Relaxed structures from a DFT study of C on Si's site at the 30° Shockley partial in Si (Fd-3m)

They can include metastable forms and reference structures, such as a clean host or a free molecule. Learned potentials proposed many of the starting structures, and made any amorphous part.

The defect in the dipole's cell (CSi575, charge -2), relaxed in r2SCAN:
576
Lattice="20.5541 -18.8822 0.9265 19.5229 18.8822 -0.7957 0 0 15.3992" pbc="T T T"
Si 11.988 9.031 -0.32
Si 16.496 5.889 -0.156
Si 25.379 6.673 -0.187
Si 25.363 9.017 -0.188
Si 14.226 9.818 -0.207
Si 27.584 9.777 -0.241
Si 14.249 12.188 -0.184
Si 16.553 3.532 -0.087
Si 23.265 3.533 -0.059
Si 23.173 5.883 -0.132
Si 18.722 6.669 -0.13
Si 18.702 9.026 -0.144
Si 20.926 9.806 -0.139
Si 20.936 12.163 -0.108
Si 23.157 12.945 -0.132
Si 16.493 12.959 -0.12
Si 23.193 15.301 -0.062
Si 21.046 2.744 -0.041
Si 16.549 15.319 -0.044
Si 18.795 16.108 -0.017
Si 18.925 -0.396 0.086
Si 14.558 0.386 0.077
Si 21.131 0.39 0.064
Si 16.851 -3.539 0.216
Si 19.06 -2.749 0.189
Si 12.386 -0.419 0.152
Si 12.431 -2.787 0.278
Si 25.762 -2.738 0.253
Si 28.087 -6.654 0.405
Si 10.292 -6.045 0.444
Si 10.29 -3.735 0.445
Si 30.318 -3.434 0.442
Si 30.321 -5.827 0.504
Si 8.06 -6.762 0.571
Si 5.88 -2.783 0.677
Si 32.577 -2.679 0.83
Si 5.954 -0.401 0.855
Si 3.789 0.404 0.945
Si 39.544 -0.406 1.069
Si 37.353 0.403 1.121
Si 4.063 2.761 1.167
Si 6.334 3.526 1.249
Si 32.795 -0.321 1.28
Si 6.38 5.892 1.325
Si 33.004 3.618 1.494
Si 33.129 5.947 1.49
Si 8.629 6.65 1.52
Si 10.874 9.846 1.579
Si 9.191 -0.629 1.726
Si 10.952 2.69 1.681
Si 13.133 5.878 1.678
Si 26.504 5.902 1.722
Si 28.729 6.627 1.658
Si 15.35 9.035 1.73
Si 28.71 8.989 1.666
Si 24.252 9.795 1.747
Si 13.177 3.516 1.763
Si 26.627 3.561 1.808
Si 19.84 5.882 1.803
Si 15.363 6.671 1.753
Si 22.058 6.665 1.793
Si 22.035 9.017 1.782
Si 17.583 9.813 1.777
Si 24.254 12.144 1.775
Si 17.6 12.173 1.808
Si 19.832 12.954 1.826
Si 28.826 -0.367 1.934
Si 24.495 0.402 1.939
Si 17.684 2.743 1.859
Si 24.411 2.752 1.874
Si 30.732 2.993 1.921
Si 19.903 3.527 1.863
Si 19.882 15.312 1.901
Si 22.11 16.104 1.886
Si 15.604 -0.405 2.049
Si 22.286 -0.392 1.979
Si 11.252 0.364 2.048
Si 17.809 0.39 2.007
Si 17.953 -16.111 2.096
Si 20.182 -15.318 2.08
Si 20.191 -3.533 2.122
Si 15.734 -2.759 2.14
Si 22.409 -2.744 2.125
Si 20.241 -12.961 2.156
Si 15.819 -12.16 2.209
Si 22.472 -12.178 2.174
Si 15.821 -9.814 2.237
Si 22.492 -9.818 2.205
Si 18.039 -9.028 2.202
Si 18.023 -6.675 2.191
Si 24.715 -6.673 2.229
Si 20.242 -5.888 2.181
Si 13.536 -3.562 2.204
Si 26.905 -3.516 2.219
Si 24.724 -9.037 2.252
Si 13.575 -5.917 2.253
Si 26.944 -5.88 2.305
Si 9.175 -2.89 2.335
Si 29.124 -2.692 2.3
Si 30.855 0.668 2.273
Si 29.2 -9.849 2.403
Si 11.386 -9.079 2.355
Si 11.379 -6.739 2.38
Si 31.444 -6.652 2.462
Si 6.947 -5.97 2.503
Si 6.966 -3.629 2.551
Si 33.689 -5.885 2.656
Si 33.726 -3.514 2.734
Si 7.258 0.359 2.704
Si 36 -2.764 2.814
Si 2.714 -0.408 2.863
Si 0.522 0.399 2.914
Si 36.275 -0.409 3.037
Si 34.115 0.409 3.126
Si 7.48 2.701 3.158
Si 34.19 2.788 3.308
Si 31.968 6.632 3.426
Si 9.752 3.432 3.539
C 29.79 3.7 3.544
Si 29.79 5.658 3.537
Si 9.753 5.824 3.477
Si 11.988 9.032 3.53
Si 11.988 6.651 3.577
Si 14.224 9.823 3.643
Si 27.587 9.792 3.584
Si 14.319 2.733 3.728
Si 27.957 2.921 3.674
Si 16.49 5.885 3.693
Si 23.183 5.884 3.714
Si 18.717 6.667 3.72
Si 25.396 6.669 3.664
Si 18.7 9.025 3.704
Si 25.368 9.017 3.66
Si 20.926 9.807 3.709
Si 14.243 12.195 3.667
Si 20.941 12.165 3.739
Si 23.166 12.947 3.715
Si 16.487 12.961 3.735
Si 27.768 0.51 3.829
Si 21.035 2.742 3.794
Si 16.546 3.527 3.764
Si 23.246 3.531 3.767
Si 16.537 15.321 3.814
Si 23.214 15.305 3.782
Si 18.78 16.109 3.839
Si 18.959 -0.399 3.923
Si 25.582 -0.327 3.905
Si 21.165 0.39 3.899
Si 21.267 -16.115 4
Si 16.877 -15.305 4.042
Si 23.514 -15.324 4.026
Si 19.061 -2.755 4.036
Si 14.448 0.384 3.956
Si 16.922 -12.951 4.114
Si 23.578 -12.964 4.102
Si 19.142 -12.166 4.09
Si 19.155 -9.809 4.122
Si 21.38 -9.024 4.127
Si 21.368 -6.664 4.113
Si 16.899 -5.909 4.116
Si 23.596 -5.874 4.139
Si 16.852 -3.552 4.063
Si 23.555 -3.509 4.07
Si 12.424 -2.78 4.134
Si 25.78 -2.693 4.107
Si 12.236 -0.434 4.056
Si 25.821 -12.189 4.168
Si 12.472 -9.897 4.248
Si 25.847 -9.82 4.189
Si 14.687 -9.07 4.171
Si 14.685 -6.711 4.165
Si 28.086 -9.035 4.302
Si 28.092 -6.654 4.253
Si 10.248 -5.922 4.298
Si 10.232 -3.56 4.308
Si 30.336 -3.442 4.285
Si 8.052 -6.741 4.41
Si 30.328 -5.832 4.35
Si 5.92 -2.802 4.519
Si 6.133 -0.438 4.643
Si 32.609 -2.698 4.655
Si 3.925 0.387 4.749
Si 30.902 0.661 4.704
Si 32.959 -0.355 5.021
Si 39.484 -0.405 4.958
Si 37.29 0.401 5.021
Si 4.081 2.752 5.008
Si 30.767 2.987 5.098
Si 6.347 3.516 5.084
Si 33.04 3.625 5.205
Si 6.388 5.886 5.166
Si 33.14 5.954 5.32
Si 8.634 6.648 5.365
Si 28.724 6.626 5.448
Si 10.873 9.846 5.429
Si 10.924 2.676 5.548
Si 13.123 5.869 5.531
Si 28.708 8.986 5.469
Si 13.161 3.501 5.617
Si 26.627 3.555 5.575
Si 19.842 5.883 5.649
Si 26.502 5.897 5.591
Si 15.357 6.664 5.602
Si 22.059 6.664 5.637
Si 15.348 9.029 5.577
Si 22.034 9.016 5.629
Si 17.583 9.808 5.626
Si 24.251 9.793 5.594
Si 24.25 12.141 5.627
Si 28.987 -0.339 5.692
Si 17.688 2.745 5.704
Si 24.403 2.755 5.669
Si 19.906 3.529 5.706
Si 17.604 12.168 5.654
Si 19.835 12.953 5.672
Si 19.889 15.311 5.743
Si 22.119 16.105 5.726
Si 22.262 -0.393 5.85
Si 17.832 0.392 5.828
Si 24.46 0.406 5.822
Si 20.171 -15.317 5.94
Si 15.636 -0.406 5.853
Si 17.938 -16.112 5.955
Si 20.236 -12.96 6.009
Si 22.468 -12.173 6.027
Si 18.041 -9.025 6.05
Si 18.022 -6.674 6.042
Si 20.24 -5.888 6.031
Si 13.542 -3.566 6.05
Si 20.188 -3.533 5.972
Si 15.739 -2.76 5.98
Si 22.405 -2.745 5.975
Si 11.099 0.345 5.997
Si 15.826 -12.154 6.052
Si 15.824 -9.809 6.085
Si 22.492 -9.812 6.055
Si 24.726 -9.03 6.102
Si 24.723 -6.664 6.077
Si 13.579 -5.92 6.092
Si 26.955 -5.868 6.15
Si 26.925 -3.497 6.064
Si 29.157 -2.673 6.135
Si 11.386 -9.085 6.172
Si 11.382 -6.745 6.175
Si 29.201 -9.851 6.251
Si 31.439 -6.653 6.315
Si 9.148 -2.878 6.313
Si 6.94 -5.973 6.356
Si 6.948 -3.633 6.431
Si 33.682 -5.885 6.512
Si 33.717 -3.512 6.594
Si 35.983 -2.757 6.674
Si 2.774 -0.407 6.66
Si 0.579 0.398 6.723
Si 7.095 0.388 6.659
Si 36.138 -0.393 6.931
Si 9.148 -0.624 6.968
Si 33.927 0.429 7.04
Si 7.449 2.72 7.029
Si 34.078 2.791 7.134
Si 29.84 3.555 7.282
Si 9.746 5.829 7.331
Si 32.024 6.712 7.268
Si 9.736 3.441 7.397
Si 29.822 5.904 7.381
Si 11.984 6.651 7.428
Si 11.988 9.03 7.379
Si 27.583 9.776 7.41
Si 27.658 2.782 7.54
Si 16.495 5.89 7.542
Si 25.38 6.669 7.516
Si 25.364 9.014 7.507
Si 14.226 9.817 7.491
Si 14.249 12.187 7.511
Si 27.846 0.435 7.627
Si 14.333 2.733 7.573
Si 21.043 2.745 7.634
Si 16.553 3.533 7.61
Si 23.261 3.533 7.596
Si 23.172 5.883 7.563
Si 18.721 6.669 7.568
Si 18.701 9.026 7.554
Si 20.926 9.806 7.559
Si 20.935 12.163 7.591
Si 23.157 12.945 7.566
Si 16.494 12.957 7.579
Si 23.192 15.302 7.636
Si 25.637 -0.387 7.724
Si 16.55 15.317 7.655
Si 18.794 16.108 7.683
Si 21.28 -16.115 7.843
Si 12.386 -0.419 7.849
Si 18.924 -0.396 7.781
Si 14.558 0.386 7.775
Si 21.13 0.392 7.755
Si 16.804 -15.316 7.878
Si 23.524 -15.326 7.867
Si 23.583 -12.966 7.946
Si 19.127 -12.177 7.941
Si 16.851 -3.539 7.914
Si 23.539 -3.531 7.917
Si 19.06 -2.749 7.886
Si 16.901 -12.961 7.965
Si 25.826 -12.195 8.012
Si 19.146 -9.819 7.97
Si 25.848 -9.824 8.036
Si 14.709 -9.036 8.02
Si 21.372 -9.033 7.976
Si 14.69 -6.687 8.017
Si 21.361 -6.675 7.961
Si 16.901 -5.893 7.966
Si 23.588 -5.89 7.987
Si 12.431 -2.787 7.975
Si 25.763 -2.736 7.953
Si 12.495 -9.824 8.096
Si 28.086 -9.037 8.15
Si 28.087 -6.656 8.103
Si 10.292 -6.046 8.137
Si 10.29 -3.735 8.141
Si 30.323 -3.439 8.142
Si 8.06 -6.763 8.244
Si 30.321 -5.831 8.204
Si 5.879 -2.783 8.376
Si 32.591 -2.711 8.527
Si 5.953 -0.4 8.554
Si 3.788 0.405 8.645
Si 39.541 -0.405 8.767
Si 37.347 0.399 8.817
Si 4.059 2.761 8.869
Si 32.808 -0.371 8.98
Si 6.331 3.526 8.951
Si 6.379 5.892 9.025
Si 33.094 3.61 9.13
Si 33.127 5.948 9.178
Si 8.628 6.648 9.22
Si 30.888 2.875 9.298
Si 28.698 6.709 9.307
Si 28.691 9.045 9.331
Si 10.873 9.843 9.279
Si 9.192 -0.63 9.425
Si 10.954 2.69 9.382
Si 13.134 5.878 9.378
Si 26.499 5.899 9.431
Si 15.35 9.036 9.43
Si 24.254 9.796 9.442
Si 24.35 2.749 9.54
Si 13.179 3.515 9.463
Si 26.546 3.549 9.474
Si 19.84 5.882 9.5
Si 15.364 6.672 9.453
Si 22.057 6.663 9.489
Si 22.036 9.016 9.479
Si 17.584 9.812 9.477
Si 24.255 12.144 9.472
Si 17.6 12.172 9.508
Si 19.832 12.954 9.526
Si 28.824 -0.373 9.634
Si 24.477 0.396 9.632
Si 17.688 2.745 9.554
Si 19.91 3.528 9.552
Si 19.881 15.312 9.601
Si 22.109 16.104 9.586
Si 15.606 -0.402 9.746
Si 22.274 -0.398 9.674
Si 11.253 0.363 9.747
Si 17.811 0.393 9.704
Si 17.923 -16.112 9.781
Si 20.161 -15.321 9.773
Si 20.186 -3.536 9.819
Si 15.736 -2.756 9.838
Si 22.402 -2.75 9.822
Si 20.235 -12.964 9.855
Si 15.816 -12.158 9.907
Si 22.467 -12.182 9.873
Si 15.824 -9.81 9.935
Si 22.488 -9.821 9.903
Si 18.041 -9.028 9.899
Si 18.022 -6.675 9.889
Si 24.712 -6.679 9.928
Si 20.24 -5.89 9.878
Si 13.537 -3.557 9.902
Si 26.901 -3.524 9.918
Si 11.389 -9.069 10.05
Si 24.721 -9.041 9.95
Si 13.578 -5.909 9.951
Si 26.942 -5.886 10.003
Si 9.176 -2.892 10.033
Si 29.123 -2.699 9.999
Si 30.881 0.626 9.955
Si 29.199 -9.851 10.102
Si 11.381 -6.73 10.076
Si 31.444 -6.657 10.161
Si 6.951 -5.979 10.192
Si 6.969 -3.635 10.245
Si 33.692 -5.9 10.357
Si 33.736 -3.536 10.434
Si 7.258 0.356 10.404
Si 36.004 -2.77 10.515
Si 2.712 -0.408 10.562
Si 0.518 0.398 10.613
Si 36.278 -0.415 10.738
Si 34.113 0.385 10.829
Si 7.48 2.7 10.857
Si 34.177 2.765 11.01
Si 32.023 6.715 11.125
Si 9.752 3.431 11.239
Si 29.789 3.703 11.241
Si 9.754 5.823 11.177
Si 29.786 6.012 11.24
Si 11.988 9.031 11.231
Si 11.988 6.65 11.277
Si 14.224 9.821 11.346
Si 27.583 9.803 11.284
Si 14.326 2.734 11.428
Si 27.646 2.771 11.4
Si 16.491 5.886 11.393
Si 23.176 5.884 11.413
Si 18.718 6.666 11.42
Si 25.386 6.676 11.362
Si 18.703 9.024 11.404
Si 25.366 9.024 11.359
Si 20.929 9.806 11.409
Si 14.244 12.192 11.373
Si 20.943 12.164 11.439
Si 23.168 12.947 11.414
Si 16.488 12.959 11.437
Si 27.689 0.405 11.53
Si 21.028 2.744 11.493
Si 16.555 3.527 11.464
Si 23.234 3.531 11.465
Si 16.538 15.319 11.517
Si 23.215 15.304 11.481
Si 18.78 16.108 11.54
Si 18.96 -0.396 11.622
Si 25.519 -0.397 11.604
Si 21.163 0.391 11.598
Si 21.248 -16.115 11.698
Si 16.863 -15.314 11.746
Si 23.501 -15.326 11.725
Si 19.065 -2.75 11.735
Si 14.451 0.384 11.656
Si 16.911 -12.958 11.815
Si 23.574 -12.966 11.802
Si 19.132 -12.174 11.79
Si 19.147 -9.817 11.821
Si 21.372 -9.036 11.826
Si 21.356 -6.679 11.812
Si 16.91 -5.894 11.815
Si 23.581 -5.898 11.838
Si 16.858 -3.541 11.762
Si 23.528 -3.542 11.769
Si 12.425 -2.779 11.833
Si 25.746 -2.743 11.806
Si 12.237 -0.433 11.755
Si 25.818 -12.191 11.867
Si 12.51 -9.836 11.947
Si 25.844 -9.823 11.889
Si 14.715 -9.031 11.87
Si 14.7 -6.683 11.864
Si 28.084 -9.038 12.001
Si 28.089 -6.659 11.952
Si 10.25 -5.92 11.998
Si 30.326 -5.837 12.05
Si 10.233 -3.558 12.008
Si 30.335 -3.449 11.985
Si 8.05 -6.734 12.109
Si 5.924 -2.811 12.219
Si 6.134 -0.444 12.343
Si 32.618 -2.728 12.354
Si 3.925 0.384 12.448
Si 30.924 0.623 12.417
Si 32.972 -0.399 12.724
Si 39.483 -0.405 12.659
Si 37.288 0.399 12.723
Si 4.079 2.751 12.703
Si 6.345 3.515 12.781
Si 6.387 5.885 12.865
Si 33.115 3.616 12.962
Si 33.133 5.952 13.03
Si 30.919 2.866 13.119
Si 8.633 6.647 13.065
Si 10.873 9.846 13.13
Si 10.926 2.675 13.247
Si 13.124 5.868 13.231
Si 28.694 6.714 13.199
Si 28.69 9.048 13.205
Si 13.163 3.5 13.316
Si 26.539 3.551 13.323
Si 26.494 5.901 13.283
Si 15.358 6.663 13.303
Si 22.059 6.662 13.34
Si 15.349 9.028 13.279
Si 22.036 9.015 13.331
Si 17.584 9.807 13.326
Si 24.253 9.796 13.296
Si 24.25 12.143 13.329
Si 28.975 -0.352 13.383
Si 17.695 2.746 13.409
Si 24.345 2.748 13.4
Si 19.916 3.528 13.417
Si 19.842 5.882 13.351
Si 17.605 12.167 13.355
Si 19.837 12.952 13.372
Si 19.89 15.31 13.443
Si 22.121 16.104 13.426
Si 17.835 0.393 13.53
Si 24.445 0.396 13.527
Si 20.157 -15.32 13.645
Si 15.639 -0.403 13.554
Si 22.251 -0.4 13.553
Si 17.918 -16.113 13.669
Si 20.231 -12.963 13.71
Si 22.464 -12.177 13.727
Si 18.021 -6.674 13.743
Si 20.238 -5.892 13.732
Si 20.182 -3.537 13.673
Si 15.742 -2.756 13.681
Si 22.397 -2.752 13.676
Si 11.1 0.344 13.697
Si 15.821 -12.155 13.755
Si 15.825 -9.807 13.786
Si 22.488 -9.817 13.755
Si 18.041 -9.027 13.752
Si 24.723 -9.035 13.803
Si 24.718 -6.671 13.778
Si 13.583 -5.912 13.794
Si 26.951 -5.876 13.85
Si 13.544 -3.56 13.751
Si 26.915 -3.508 13.763
Si 29.148 -2.682 13.832
Si 11.389 -9.073 13.877
Si 11.385 -6.736 13.879
Si 29.2 -9.851 13.951
Si 31.439 -6.653 14.017
Si 9.149 -2.88 14.014
Si 6.945 -5.982 14.066
Si 6.951 -3.64 14.135
Si 33.681 -5.884 14.219
Si 33.714 -3.511 14.307
Si 35.981 -2.756 14.376
Si 2.775 -0.408 14.36
Si 0.581 0.398 14.423
Si 7.095 0.386 14.357
Si 36.14 -0.391 14.635
Si 9.149 -0.626 14.669
Si 33.93 0.434 14.738
Si 7.449 2.718 14.726
Si 34.086 2.796 14.905
Si 9.746 5.829 15.031
Si 32.024 6.712 14.98
Si 9.736 3.441 15.094
Si 29.821 5.907 15.086
Si 11.984 6.651 15.128
Si 27.654 2.777 15.242
Si 29.841 3.559 15.172
Si 27.845 0.431 15.325
Si 14.333 2.733 15.274
Si 25.635 -0.389 15.423
Si 21.283 -16.115 15.541
Si 16.812 -15.316 15.621
Si 23.526 -15.327 15.565
Si 23.583 -12.966 15.645
Si 19.127 -12.177 15.643
Si 23.538 -3.532 15.617
Si 16.902 -12.961 15.669
Si 25.827 -12.195 15.711
Si 19.146 -9.819 15.673
Si 25.848 -9.824 15.737
Si 14.709 -9.037 15.722
Si 21.372 -9.033 15.678
Si 14.69 -6.687 15.718
Si 21.361 -6.675 15.662
Si 16.901 -5.893 15.668
Si 23.587 -5.891 15.688
Si 12.495 -9.824 15.799
Si 28.086 -9.036 15.85
